Relaxed crystal structures

Bi4Se2S (R-3m), relaxed in vdW-DF3-opt2:
{"group": "R-3m", "cell": {"a": 4.257, "c": 39.742}, "sites": [["Bi", "6c", 0, 0, 0.1443], ["Bi", "6c", 0, 0, 0.2902], ["Se", "6c", 0, 0, 0.4155], ["S", "3a", 0, 0, 0]]}

Sr2TiO4 (I4/mmm), relaxed in vdW-DF3-opt2:
{"group": "I4/mmm", "cell": {"a": 3.884, "c": 12.572}, "sites": [["Sr", "4e", 0, 0, 0.3547], ["Ti", "2a", 0, 0, 0], ["O", "4c", 0, 0.5, 0], ["O", "4e", 0, 0, 0.1586]]}

BiMoO4 (Cmcm), relaxed in vdW-DF3-opt2:
{"group": "Cmcm", "cell": {"a": 3.859, "b": 15.12, "c": 5.605}, "sites": [["Bi", "4c", 0, 0.3093, 0.25], ["Mo", "4c", 0, 0.0827, 0.25], ["O", "4a", 0, 0, 0], ["O", "4c", 0, 0.5873, 0.25], ["O", "8f", 0, 0.1869, 0.0153]]}

BiMoO4 (Pnna), relaxed in vdW-DF3-opt2:
{"group": "Pnna", "cell": {"a": 5.606, "b": 11.781, "c": 4.896}, "sites": [["Bi", "4c", 0.25, 0, 0.7325], ["Mo", "4d", 0.3769, 0.25, 0.25], ["O", "8e", 0.1411, 0.2993, 0.5015], ["O", "8e", 0.4129, 0.4028, 0.0915]]}

AlP (F-43m), relaxed in vdW-DF3-opt2:
{"group": "F-43m", "cell": {"a": 5.486}, "sites": [["Al", "4a", 0, 0, 0], ["P", "4c", 0.25, 0.25, 0.25]]}

Pt2InSe3 (P-3m1), relaxed in vdW-DF3-opt2:
{"group": "P-3m1", "cell": {"a": 7.549, "c": 5.23}, "sites": [["Pt", "1a", 0, 0, 0], ["Pt", "3e", 0.5, 0, 0], ["In", "2d", "1/3", "2/3", 0.3402], ["Se", "6i", 0.1705, 0.8295, 0.7567]]}
